Relaxed surfaces of Cu2HgSiS4 (Pmn21)

Miller indices refer to the conventional cell with roughly a = 7.6 Å, b = 6.5 Å, c = 6.3 Å. A slab's termination, or an adsorbate's site, needn't be the most stable one. Unless it was free, the lattice is the bulk crystal's, which may come from another functional.

A (010) slab with H added as an adsorbate (8 Cu, 1 H, 4 Hg, 16 S and 4 Si atoms), relaxed in r2SCAN with the first 16 atoms held:
33
Lattice="6.2662 0 0 0 7.6102 0 0 0 24.9796" pbc="T T F"
S 5.393 1.691 5.776
S 5.393 5.919 5.776
S 2.051 0 6.437
Cu 3.3 1.817 6.515
Cu 3.3 5.794 6.515
Si 6.18 0 6.803
Hg 6.2 3.805 6.941
S 2.511 3.805 7.167
Hg 3.177 0 8.89
S 5.744 0 8.924
Si 3.109 3.805 9.238
S 5.243 3.805 9.372
Cu 0.011 1.896 10.11
Cu 0.011 5.715 10.11
S 2.299 2.081 10.22
S 2.299 5.53 10.22
S 5.4 1.71 12.209
S 5.401 5.891 12.209
Cu 3.112 1.91 12.395
Cu 3.112 5.694 12.396
S 2.041 7.608 13.099
Si 6.153 7.606 13.178
S 2.882 3.801 13.704
Hg 6.243 3.801 13.755
S 5.512 7.604 15.264
Hg 2.935 7.592 15.499
Si 2.815 3.794 15.82
Cu 6.215 2.058 15.928
Cu 6.212 5.539 15.931
S 4.923 3.798 16.59
S 2.032 2.064 16.759
S 2.029 5.523 16.764
H 4.551 3.8 17.899

A (010) slab with H added as an adsorbate (8 Cu, 1 H, 4 Hg, 16 S and 4 Si atoms), relaxed in r2SCAN with the first 16 atoms held:
33
Lattice="6.2662 0 0 0 7.6102 0 0 0 24.9796" pbc="T T F"
S 5.393 1.691 5.776
S 5.393 5.919 5.776
S 2.051 0 6.437
Cu 3.3 1.817 6.515
Cu 3.3 5.794 6.515
Si 6.18 0 6.803
Hg 6.2 3.805 6.941
S 2.511 3.805 7.167
Hg 3.177 0 8.89
S 5.744 0 8.924
Si 3.109 3.805 9.238
S 5.243 3.805 9.372
Cu 0.011 1.896 10.11
Cu 0.011 5.715 10.11
S 2.299 2.081 10.22
S 2.299 5.53 10.22
S 5.401 1.712 12.21
S 5.396 5.866 12.213
Cu 3.127 1.968 12.382
Cu 3.097 5.677 12.429
S 2.021 0.061 13.002
Si 6.143 7.594 13.149
S 2.818 3.772 13.777
Hg 6.182 3.764 13.829
Hg 3.182 6.829 15.073
S 5.566 7.571 15.258
Si 2.908 3.804 15.93
Cu 5.98 2.08 15.961
Cu 6.056 5.367 15.976
H 2.553 1.193 16.35
S 1.914 5.511 16.742
S 1.793 2.177 16.881
S 4.801 3.741 16.873

A (010) slab with H added as an adsorbate (8 Cu, 1 H, 4 Hg, 16 S and 4 Si atoms, net moment 0.9 μB), relaxed in r2SCAN with the first 16 atoms held:
33
Lattice="6.2662 0 0 0 7.6102 0 0 0 24.9796" pbc="T T F"
S 5.393 1.691 5.776
S 5.393 5.919 5.776
S 2.051 0 6.437
Cu 3.3 1.817 6.515
Cu 3.3 5.794 6.515
Si 6.18 0 6.803
Hg 6.2 3.805 6.941
S 2.511 3.805 7.167
Hg 3.177 0 8.89
S 5.744 0 8.924
Si 3.109 3.805 9.238
S 5.243 3.805 9.372
Cu 0.011 1.896 10.11
Cu 0.011 5.715 10.11
S 2.299 2.081 10.22
S 2.299 5.53 10.22
S 5.329 1.61 12.132
S 5.41 5.884 12.245
Cu 3.073 5.717 12.416
Cu 3.075 1.929 12.456
S 2.043 0.016 13.157
Si 6.169 0.032 13.235
Hg 6.189 3.989 13.581
S 2.922 3.835 13.697
H 0.449 2.662 14.504
S 5.51 0.065 15.295
Hg 2.916 0.062 15.689
Si 3.006 3.858 15.866
Cu 6.201 2.177 15.97
Cu 6.12 5.632 16.051
S 4.952 3.891 16.733
S 2.003 5.554 16.695
S 2.058 2.161 16.774

A (010) slab with H added as an adsorbate (8 Cu, 1 H, 4 Hg, 16 S and 4 Si atoms, net moment 1 μB), relaxed in r2SCAN with the first 16 atoms held:
33
Lattice="6.2662 0 0 0 7.6102 0 0 0 24.9796" pbc="T T F"
S 5.393 1.691 5.776
S 5.393 5.919 5.776
S 2.051 0 6.437
Cu 3.3 1.817 6.515
Cu 3.3 5.794 6.515
Si 6.18 0 6.803
Hg 6.2 3.805 6.941
S 2.511 3.805 7.167
Hg 3.177 0 8.89
S 5.744 0 8.924
Si 3.109 3.805 9.238
S 5.243 3.805 9.372
Cu 0.011 1.896 10.11
Cu 0.011 5.715 10.11
S 2.299 2.081 10.22
S 2.299 5.53 10.22
S 5.423 5.905 12.245
S 5.434 1.724 12.266
Cu 3.145 1.906 12.37
Cu 3.137 5.706 12.372
S 2.116 0.003 13.13
Si 6.247 0.003 13.25
Hg 0.045 3.82 13.539
S 2.598 3.8 13.556
S 5.646 7.572 15.316
Hg 3.066 0.011 15.577
Si 3.048 3.802 15.674
S 5.204 3.759 15.934
Cu 0.173 5.586 15.968
Cu 0.066 1.845 16.456
S 2.302 2.124 16.749
S 2.27 5.49 16.708
H 5.773 1.371 17.787

A (010) slab (8 Cu, 4 Hg, 16 S and 4 Si atoms), relaxed in r2SCAN with the first 16 atoms held:
32
Lattice="6.2662 0 0 0 7.6102 0 0 0 24.9796" pbc="T T F"
S 5.393 1.691 5.776
S 5.393 5.919 5.776
S 2.051 0 6.437
Cu 3.3 1.817 6.515
Cu 3.3 5.794 6.515
Si 6.18 0 6.803
Hg 6.2 3.805 6.941
S 2.511 3.805 7.167
Hg 3.177 0 8.89
S 5.744 0 8.924
Si 3.109 3.805 9.238
S 5.243 3.805 9.372
Cu 0.011 1.896 10.11
Cu 0.011 5.715 10.11
S 2.299 2.081 10.22
S 2.299 5.53 10.22
S 5.432 1.724 12.26
S 5.432 5.886 12.26
Cu 3.143 1.909 12.37
Cu 3.144 5.701 12.37
S 2.11 0 13.11
Si 6.242 0 13.244
Hg 0.043 3.805 13.586
S 2.61 3.805 13.556
S 5.641 0 15.312
Hg 3.061 7.609 15.546
Si 3.045 3.805 15.677
Cu 0.163 1.989 15.965
S 5.181 3.805 16.043
Cu 0.163 5.621 15.964
S 2.256 2.115 16.705
S 2.256 5.495 16.705

A (010) slab (8 Cu, 4 Hg, 16 S and 4 Si atoms), relaxed in HSE06+D4 with the first 16 atoms held:
32
Lattice="6.2662 0 0 0 7.6102 0 0 0 24.9796" pbc="T T F"
S 5.393 1.691 5.776
S 5.393 5.919 5.776
S 2.051 0 6.437
Cu 3.3 1.817 6.515
Cu 3.3 5.794 6.515
Si 6.18 0 6.803
Hg 6.2 3.805 6.941
S 2.511 3.805 7.167
Hg 3.177 0 8.89
S 5.744 0 8.924
Si 3.109 3.805 9.238
S 5.243 3.805 9.372
Cu 0.011 1.896 10.11
Cu 0.011 5.715 10.11
S 2.299 2.081 10.22
S 2.299 5.53 10.22
S 5.435 1.712 12.266
S 5.435 5.898 12.266
Cu 3.143 1.906 12.374
Cu 3.143 5.705 12.374
S 2.091 0 13.108
Si 6.237 0 13.248
Hg 0.024 3.805 13.488
S 2.553 3.805 13.531
S 5.635 0 15.297
Hg 3.081 0 15.479
Si 3.057 3.805 15.617
S 5.197 3.805 15.867
Cu 0.198 1.973 15.986
Cu 0.198 5.637 15.986
S 2.321 2.11 16.659
S 2.321 5.501 16.659

A (010) slab with H added as an adsorbate (8 Cu, 1 H, 4 Hg, 16 S and 4 Si atoms, net moment 1 μB), relaxed in HSE06+D4 with the first 16 atoms held:
33
Lattice="6.2662 0 0 0 7.6102 0 0 0 24.9796" pbc="T T F"
S 5.393 1.691 5.776
S 5.393 5.919 5.776
S 2.051 0 6.437
Cu 3.3 1.817 6.515
Cu 3.3 5.794 6.515
Si 6.18 0 6.803
Hg 6.2 3.805 6.941
S 2.511 3.805 7.167
Hg 3.177 0 8.89
S 5.744 0 8.924
Si 3.109 3.805 9.238
S 5.243 3.805 9.372
Cu 0.011 1.896 10.11
Cu 0.011 5.715 10.11
S 2.299 2.081 10.22
S 2.299 5.53 10.22
S 5.414 1.724 12.229
S 5.415 5.883 12.23
Cu 3.116 1.886 12.381
Cu 3.116 5.723 12.383
S 2.024 -0.001 13.104
Si 6.152 7.609 13.183
Hg 0.054 3.801 13.624
S 2.833 3.804 13.65
S 5.495 7.607 15.239
Hg 2.943 7.596 15.455
Si 2.826 3.802 15.747
Cu 6.251 2.054 15.857
Cu 6.247 5.549 15.859
S 4.931 3.8 16.466
S 2.077 2.069 16.697
S 2.07 5.526 16.706
H 4.584 3.794 17.777

A (010) slab with H added as an adsorbate (8 Cu, 1 H, 4 Hg, 16 S and 4 Si atoms), relaxed in RPBE with the first 22 atoms held:
33
Lattice="6.388 0 0 0 7.7807 0 0 0 25.2324" pbc="T T F"
S 5.494 1.71 5.787
S 5.494 6.071 5.787
S 2.076 0 6.449
Cu 3.356 1.856 6.511
Cu 3.356 5.925 6.511
Si 6.296 0 6.838
Hg 6.301 3.89 6.942
S 2.565 3.89 7.214
Hg 3.246 0 8.952
S 5.867 0 8.99
Si 3.176 3.89 9.314
S 5.344 3.89 9.443
Cu 0.011 1.944 10.211
Cu 0.011 5.836 10.211
S 2.359 2.141 10.315
S 2.359 5.64 10.315
S 5.553 1.749 12.417
S 5.553 6.031 12.417
Cu 3.205 1.946 12.521
Cu 3.205 5.835 12.521
S 2.15 0 13.29
Si 6.37 0 13.418
S 3 3.889 13.912
Hg 0.028 3.89 13.986
S 5.708 -0.001 15.529
Hg 3.06 7.778 15.754
Si 2.938 3.888 16.048
Cu 0.039 2.092 16.24
Cu 0.039 5.687 16.241
S 5.086 3.889 16.852
S 2.168 2.14 17.033
S 2.168 5.637 17.033
H 4.692 3.888 18.165

A (010) slab with H added as an adsorbate (8 Cu, 1 H, 4 Hg, 16 S and 4 Si atoms), relaxed in RPBE with the first 22 atoms held:
33
Lattice="6.388 0 0 0 7.7807 0 0 0 25.2324" pbc="T T F"
S 5.494 1.71 5.787
S 5.494 6.071 5.787
S 2.076 0 6.449
Cu 3.356 1.856 6.511
Cu 3.356 5.925 6.511
Si 6.296 0 6.838
Hg 6.301 3.89 6.942
S 2.565 3.89 7.214
Hg 3.246 0 8.952
S 5.867 0 8.99
Si 3.176 3.89 9.314
S 5.344 3.89 9.443
Cu 0.011 1.944 10.211
Cu 0.011 5.836 10.211
S 2.359 2.141 10.315
S 2.359 5.64 10.315
S 5.553 1.749 12.417
S 5.553 6.031 12.417
Cu 3.205 1.946 12.521
Cu 3.205 5.835 12.521
S 2.15 0 13.29
Si 6.37 0 13.418
S 2.936 3.828 14.011
Hg 6.328 3.859 14.054
Hg 3.374 6.949 15.401
S 5.779 7.75 15.547
Si 3.024 3.871 16.175
Cu 6.163 2.13 16.297
Cu 6.263 5.444 16.311
H 2.62 1.235 16.679
S 2.035 5.595 17.04
S 1.896 2.255 17.212
S 4.931 3.818 17.167

A (010) slab with H added as an adsorbate (8 Cu, 1 H, 4 Hg, 16 S and 4 Si atoms), relaxed in RPBE with the first 22 atoms held:
33
Lattice="6.388 0 0 0 7.7807 0 0 0 25.2324" pbc="T T F"
S 5.494 1.71 5.787
S 5.494 6.071 5.787
S 2.076 0 6.449
Cu 3.356 1.856 6.511
Cu 3.356 5.925 6.511
Si 6.296 0 6.838
Hg 6.301 3.89 6.942
S 2.565 3.89 7.214
Hg 3.246 0 8.952
S 5.867 0 8.99
Si 3.176 3.89 9.314
S 5.344 3.89 9.443
Cu 0.011 1.944 10.211
Cu 0.011 5.836 10.211
S 2.359 2.141 10.315
S 2.359 5.64 10.315
S 5.553 1.749 12.417
S 5.553 6.031 12.417
Cu 3.205 1.946 12.521
Cu 3.205 5.835 12.521
S 2.15 0 13.29
Si 6.37 0 13.418
S 2.968 3.909 13.954
Hg 6.345 3.901 14.03
S 5.76 0.031 15.548
Hg 3.28 0.594 15.541
Si 3.091 3.86 16.096
Cu 6.292 2.294 16.294
Cu 6.145 5.619 16.256
S 2.051 5.722 16.778
S 2.058 2.203 17.04
S 4.961 3.93 17.156
H 2.219 5.482 18.106

A (010) slab with H added as an adsorbate (8 Cu, 1 H, 4 Hg, 16 S and 4 Si atoms), relaxed in RPBE with the first 22 atoms held:
33
Lattice="6.388 0 0 0 7.7807 0 0 0 25.2324" pbc="T T F"
S 5.494 1.71 5.787
S 5.494 6.071 5.787
S 2.076 0 6.449
Cu 3.356 1.856 6.511
Cu 3.356 5.925 6.511
Si 6.296 0 6.838
Hg 6.301 3.89 6.942
S 2.565 3.89 7.214
Hg 3.246 0 8.952
S 5.867 0 8.99
Si 3.176 3.89 9.314
S 5.344 3.89 9.443
Cu 0.011 1.944 10.211
Cu 0.011 5.836 10.211
S 2.359 2.141 10.315
S 2.359 5.64 10.315
S 5.553 1.749 12.417
S 5.553 6.031 12.417
Cu 3.205 1.946 12.521
Cu 3.205 5.835 12.521
S 2.15 0 13.29
Si 6.37 0 13.418
Hg 0.247 4.11 13.815
S 2.888 3.924 13.894
H 5.713 2.901 14.801
S 5.706 0.068 15.517
Hg 3.033 0.127 15.862
Si 3.043 3.991 16.124
Cu 6.33 2.336 16.167
Cu 6.28 5.77 16.394
S 2.088 2.252 17.006
S 5.011 4.028 17.031
S 2.1 5.741 16.965

A (010) slab with H added as an adsorbate (8 Cu, 1 H, 4 Hg, 16 S and 4 Si atoms, net moment 1 μB), relaxed in RPBE with the first 22 atoms held:
33
Lattice="6.388 0 0 0 7.7807 0 0 0 25.2324" pbc="T T F"
S 5.494 1.71 5.787
S 5.494 6.071 5.787
S 2.076 0 6.449
Cu 3.356 1.856 6.511
Cu 3.356 5.925 6.511
Si 6.296 0 6.838
Hg 6.301 3.89 6.942
S 2.565 3.89 7.214
Hg 3.246 0 8.952
S 5.867 0 8.99
Si 3.176 3.89 9.314
S 5.344 3.89 9.443
Cu 0.011 1.944 10.211
Cu 0.011 5.836 10.211
S 2.359 2.141 10.315
S 2.359 5.64 10.315
S 5.553 1.749 12.417
S 5.553 6.031 12.417
Cu 3.205 1.946 12.521
Cu 3.205 5.835 12.521
S 2.15 0 13.29
Si 6.37 0 13.418
Hg 0.06 3.881 13.748
S 2.664 3.884 13.743
S 5.766 7.749 15.52
Hg 3.115 0.021 15.811
Si 3.114 3.893 15.893
S 5.3 3.855 16.177
Cu 0.176 5.72 16.216
Cu 0.08 1.898 16.724
S 2.32 5.602 16.941
S 2.362 2.194 16.99
H 5.996 1.376 18.094

A (010) slab (8 Cu, 4 Hg, 16 S and 4 Si atoms), relaxed in RPBE with the first 22 atoms held:
32
Lattice="6.388 0 0 0 7.7807 0 0 0 25.2324" pbc="T T F"
S 5.494 1.71 5.787
S 5.494 6.071 5.787
S 2.076 0 6.449
Cu 3.356 1.856 6.511
Cu 3.356 5.925 6.511
Si 6.296 0 6.838
Hg 6.301 3.89 6.942
S 2.565 3.89 7.214
Hg 3.246 0 8.952
S 5.867 0 8.99
Si 3.176 3.89 9.314
S 5.344 3.89 9.443
Cu 0.011 1.944 10.211
Cu 0.011 5.836 10.211
S 2.359 2.141 10.315
S 2.359 5.64 10.315
S 5.553 1.749 12.417
S 5.553 6.031 12.417
Cu 3.205 1.946 12.521
Cu 3.205 5.835 12.521
S 2.15 0 13.29
Si 6.37 0 13.418
S 2.671 3.89 13.741
Hg 0.046 3.892 13.774
S 5.758 0.001 15.516
Hg 3.107 0.008 15.804
Si 3.105 3.892 15.89
Cu 0.168 2.033 16.213
Cu 0.166 5.749 16.217
S 5.273 3.891 16.283
S 2.302 2.187 16.948
S 2.303 5.6 16.943

A (010) slab with CO added as an adsorbate (1 C, 8 Cu, 4 Hg, 1 O, 16 S and 4 Si atoms), relaxed in r2SCAN with the first 16 atoms held:
34
Lattice="6.2662 0 0 0 7.6102 0 0 0 24.9796" pbc="T T F"
S 5.393 1.691 5.776
S 5.393 5.919 5.776
S 2.051 0 6.437
Cu 3.3 1.817 6.515
Cu 3.3 5.794 6.515
Si 6.18 0 6.803
Hg 6.2 3.805 6.941
S 2.511 3.805 7.167
Hg 3.177 0 8.89
S 5.744 0 8.924
Si 3.109 3.805 9.238
S 5.243 3.805 9.372
Cu 0.011 1.896 10.11
Cu 0.011 5.715 10.11
S 2.299 2.081 10.22
S 2.299 5.53 10.22
S 5.425 1.696 12.254
S 5.436 5.893 12.268
Cu 3.14 1.915 12.37
Cu 3.149 5.712 12.364
S 2.116 0.004 13.116
Si 6.247 7.604 13.27
Hg 0.047 3.795 13.517
S 2.597 3.823 13.545
S 5.671 0.04 15.345
Hg 3.082 0.029 15.526
Si 3.044 3.853 15.661
Cu 0.158 2.075 15.941
S 5.206 3.923 15.897
S 2.266 2.156 16.683
S 2.279 5.533 16.718
Cu 6.239 5.827 16.748
C 5.646 6.22 18.438
O 5.286 6.417 19.495

A (010) slab with CO added as an adsorbate (1 C, 8 Cu, 4 Hg, 1 O, 16 S and 4 Si atoms), relaxed in r2SCAN with the first 16 atoms held:
34
Lattice="6.2662 0 0 0 7.6102 0 0 0 24.9796" pbc="T T F"
S 5.393 1.691 5.776
S 5.393 5.919 5.776
S 2.051 0 6.437
Cu 3.3 1.817 6.515
Cu 3.3 5.794 6.515
Si 6.18 0 6.803
Hg 6.2 3.805 6.941
S 2.511 3.805 7.167
Hg 3.177 0 8.89
S 5.744 0 8.924
Si 3.109 3.805 9.238
S 5.243 3.805 9.372
Cu 0.011 1.896 10.11
Cu 0.011 5.715 10.11
S 2.299 2.081 10.22
S 2.299 5.53 10.22
S 5.428 1.727 12.259
S 5.428 5.883 12.259
Cu 3.139 1.912 12.373
Cu 3.139 5.698 12.373
S 2.106 0 13.109
Si 6.237 0 13.238
Hg 0.034 3.804 13.601
S 2.602 3.805 13.567
S 5.638 -0.001 15.303
Hg 3.065 0 15.54
Si 3.035 3.805 15.689
Cu 0.148 1.984 15.981
Cu 0.149 5.625 15.979
S 5.171 3.805 16.06
S 2.245 2.111 16.713
S 2.246 5.5 16.712
C 4.763 0.07 18.779
O 4.359 0.096 19.83

A (010) slab with CO added as an adsorbate (1 C, 8 Cu, 4 Hg, 1 O, 16 S and 4 Si atoms), relaxed in HSE06+D4 with the first 16 atoms held:
34
Lattice="6.2662 0 0 0 7.6102 0 0 0 24.9796" pbc="T T F"
S 5.393 1.691 5.776
S 5.393 5.919 5.776
S 2.051 0 6.437
Cu 3.3 1.817 6.515
Cu 3.3 5.794 6.515
Si 6.18 0 6.803
Hg 6.2 3.805 6.941
S 2.511 3.805 7.167
Hg 3.177 0 8.89
S 5.744 0 8.924
Si 3.109 3.805 9.238
S 5.243 3.805 9.372
Cu 0.011 1.896 10.11
Cu 0.011 5.715 10.11
S 2.299 2.081 10.22
S 2.299 5.53 10.22
S 5.442 1.703 12.271
S 5.44 5.902 12.267
Cu 3.152 1.906 12.368
Cu 3.152 5.71 12.365
S 2.097 0 13.104
Si 6.242 7.605 13.26
Hg 0.051 3.819 13.46
S 2.567 3.813 13.526
S 5.657 0.011 15.312
Hg 3.095 0.013 15.453
Si 3.063 3.83 15.61
S 5.216 3.888 15.789
Cu 0.186 2.031 15.941
S 2.321 2.13 16.638
S 2.328 5.522 16.655
Cu 0.012 5.769 16.653
C 5.626 6.158 18.37
O 5.227 6.352 19.403
